Relaxed crystal structures

LiCaAlH6 (P312), relaxed in r2SCAN:
{"group": "P312", "cell": {"a": 4.792, "c": 4.676}, "sites": [["Ca", "1a", 0, 0, 0], ["Li", "1d", "1/3", "2/3", 0.5], ["Al", "1f", "2/3", "1/3", 0.5], ["H", "6l", 0.3832, 0.0256, 0.2875]]}

LiCa2BC2 (P42/mnm), relaxed in r2SCAN:
{"group": "P4_2/mnm", "cell": {"a": 5.151, "c": 6.961}, "sites": [["B", "2a", 0, 0, 0], ["Li", "2b", 0, 0, 0.5], ["C", "4f", 0.2029, 0.2029, 0], ["Ca", "4d", 0, 0.5, 0.25]]}

LiCa2MnH6 (Fm-3m), relaxed in r2SCAN:
{"group": "Fm-3m", "cell": {"a": 7.117}, "sites": [["Mn", "4a", 0, 0, 0], ["Li", "4b", 0.5, 0.5, 0.5], ["Ca", "8c", 0.25, 0.25, 0.25], ["H", "24e", 0.2366, 0, 0]]}

Li2CaNiH4 (I-42m), relaxed in r2SCAN:
{"group": "I-42m", "cell": {"a": 4.826, "c": 6.473}, "sites": [["Ni", "2a", 0, 0, 0], ["Ca", "2b", 0, 0, 0.5], ["Li", "4d", 0, 0.5, 0.25], ["H", "8i", 0.1808, 0.1808, 0.1511]]}

Li2Ca2(CO3)3 (R32), relaxed in r2SCAN:
{"group": "R32", "cell": {"a": 4.929, "c": 26.652}, "sites": [["C", "3a", 0, 0, 0], ["O", "9d", 0.2607, 0, 0], ["Ca", "6c", 0, 0, 0.2789], ["C", "6c", 0, 0, 0.4413], ["Li", "6c", 0, 0, 0.1292], ["O", "18f", 0.0768, 0.6756, 0.1078]]}

Li2Ca2(CO3)3 (C2), relaxed in r2SCAN:
{"group": "C2", "cell": {"a": 8.492, "b": 4.965, "c": 9.493, "beta": 116.36}, "sites": [["Li", "4c", 0.1999, 0, 0.4103], ["Ca", "4c", 0.2413, 0.4994, 0.1702], ["C", "2a", 0, 0.0171, 0], ["C", "4c", -0.0034, 0.514, 0.335], ["O", "2a", 0, 0.7587, 0], ["O", "4c", 0.001, 0.7713, 0.3273], ["O", "4c", 0.1391, 0.379, 0.3634], ["O", "4c", 0.1194, 0.1496, 0.981], ["O", "4c", 0.8553, 0.394, 0.3157]]}

LiCaPdH3 (P63/mmc), relaxed in r2SCAN:
{"group": "P6_3/mmc", "cell": {"a": 5.4, "c": 5.618}, "sites": [["Li", "2a", 0, 0, 0], ["Pd", "2c", "1/3", "2/3", 0.25], ["Ca", "2d", "1/3", "2/3", 0.75], ["H", "6h", 0.1515, 0.303, 0.25]]}

Li2Ca2(CO3)3 (R32), relaxed in r2SCAN:
{"group": "R32", "cell": {"a": 4.971, "c": 27.094}, "sites": [["C", "3a", 0, 0, 0], ["O", "9d", 0.7413, 0, 0], ["Ca", "6c", 0, 0, 0.3867], ["C", "6c", 0, 0, 0.2297], ["Li", "6c", 0, 0, 0.1218], ["O", "18f", 0.917, 0.3174, 0.1038]]}

LiCaPdH3 (P63/m), relaxed in r2SCAN:
{"group": "P6_3/m", "cell": {"a": 5.097, "c": 6.717}, "sites": [["Ca", "2b", 0, 0, 0], ["Pd", "2c", "1/3", "2/3", 0.25], ["Li", "2d", "2/3", "1/3", 0.25], ["H", "6h", 0.3014, 0.3181, 0.25]]}

Li2Ca2(CO3)3 (R3), relaxed in r2SCAN:
{"group": "R3", "cell": {"a": 4.875, "c": 26.251}, "sites": [["C", "3a", 0, 0, 0], ["O", "9b", 0.2612, -0.0043, 0], ["Ca", "3a", 0, 0, 0.7221], ["Ca", "3a", 0, 0, 0.276], ["C", "3a", 0, 0, 0.4449], ["C", "3a", 0, 0, 0.5523], ["Li", "3a", 0, 0, 0.138], ["Li", "3a", 0, 0, 0.859], ["O", "9b", 0.0709, 0.6701, 0.1115], ["O", "9b", 0.9296, 0.3308, 0.8857]]}

Li2Ca2(CO3)3 (R3), relaxed in PBEsol:
{"group": "R3", "cell": {"a": 4.877, "c": 26.15}, "sites": [["C", "3a", 0, 0, 0], ["O", "9b", 0.2621, -0.0041, 0], ["Ca", "3a", 0, 0, 0.7219], ["Ca", "3a", 0, 0, 0.2763], ["C", "3a", 0, 0, 0.4446], ["C", "3a", 0, 0, 0.5526], ["Li", "3a", 0, 0, 0.1371], ["Li", "3a", 0, 0, 0.86], ["O", "9b", 0.069, 0.6677, 0.1113], ["O", "9b", 0.9316, 0.3332, 0.8861]]}

Li2Ca2(CO3)3 (P1), relaxed in r2SCAN:
{"group": "P1", "cell": {"a": 4.912, "b": 4.881, "c": 8.884, "alpha": 85.6, "beta": 81.08, "gamma": 119.5}, "sites": [["C", "1a", 0, 0, 0], ["O", "1a", 0.2499, -0.0147, 1.0122], ["O", "1a", 1, 0.2603, 0.013], ["O", "1a", 0.7536, 0.7521, -0.025], ["Ca", "1a", 0.5848, 0.291, 0.1675], ["Ca", "1a", 0.3809, 0.7284, 0.8271], ["C", "1a", 0.1887, 0.5468, 0.3324], ["O", "1a", 0.9365, 0.557, 0.3255], ["O", "1a", 0.4643, 0.8024, 0.3092], ["O", "1a", 0.1715, 0.2722, 0.3615], ["Li", "1a", 0.805, 0.842, 0.4022], ["C", "1a", 0.7622, 0.4628, 0.6604], ["O", "1a", 0.0089, 0.4476, 0.6759], ["O", "1a", 0.487, 0.2077, 0.6793], ["O", "1a", 0.7829, 0.7378, 0.6281], ["Li", "1a", 0.146, 0.17, 0.5893]]}

Li2Ca2(CO3)3 (Amm2), relaxed in r2SCAN:
{"group": "Amm2", "cell": {"a": 4.851, "b": 10.743, "c": 7.031}, "sites": [["Ca", "4e", 0.5, 0.2149, 0], ["Li", "2a", 0, 0, 0.8525], ["Li", "2b", 0.5, 0, 0.609], ["C", "4d", 0, 0.3111, 0.1658], ["C", "2b", 0.5, 0, 0.2354], ["O", "4d", 0, 0.2115, 0.0682], ["O", "8f", 0.2295, 0.3629, 0.2151], ["O", "2b", 0.5, 0, 0.0512], ["O", "4e", 0.5, 0.1036, 0.3248]]}
